Relaxed point defects in Zr7Ba2O16 (R-3)

Each is one defect in a periodic cell, named by the atoms that it adds and removes. Nearby atoms may have rearranged, and its site needn't be the most stable one. Unless it was free, the lattice is the bulk crystal's, which may come from another functional.

One interstitial He atom (Ba2HeO16Zr7), relaxed in r2SCAN with the lattice free:
26
Lattice="-3.2476 -5.6299 -0.0037 -6.503 0.0045 0.004 16.2565 9.3666 -9.0597" pbc="T T T"
Ba 12.981 7.542 -9.041
O 12.072 5.259 -7.862
O 8.201 3.787 -7.841
O 8.886 7.881 -7.835
O 3.226 1.888 -6.391
O 9.719 5.635 -6.366
Zr 5.289 1.678 -5.89
Zr 8.863 3.769 -5.9
Zr 5.265 5.831 -5.912
O 7.461 2.204 -5.339
O 4.632 3.688 -5.327
O 7.317 5.383 -5.339
O -0.886 -1.611 -3.745
O 1.809 0.084 -3.746
O -1.003 1.541 -3.747
Zr 1.172 -2.035 -3.178
Zr -2.428 -0.009 -3.173
Zr 1.169 2.085 -3.169
O -3.283 -1.872 -2.719
O 3.227 1.891 -2.702
He -4.524 -3.48 -1.437
O -2.387 -4.108 -1.224
O -5.666 -1.415 -1.24
O -1.776 -0.05 -1.225
Zr -3.279 -5.616 -0.009
Ba -6.57 -3.719 0.001
